Relaxed crystal structures

LiCu2SbS4 (I-42m), relaxed in r2SCAN:
{"group": "I-42m", "cell": {"a": 5.489, "c": 10.668}, "sites": [["Li", "2a", 0, 0, 0], ["Cu", "4d", 0, 0.5, 0.25], ["Sb", "2b", 0, 0, 0.5], ["S", "8i", 0.2471, 0.2471, 0.3649]]}

Cu2CdSnS4 (I-42m), relaxed in r2SCANh:
{"group": "I-42m", "cell": {"a": 5.586, "c": 10.851}, "sites": [["Cu", "4d", 0, 0.5, 0.25], ["Cd", "2a", 0, 0, 0], ["Sn", "2b", 0, 0, 0.5], ["S", "8i", 0.2407, 0.2407, 0.3619]]}
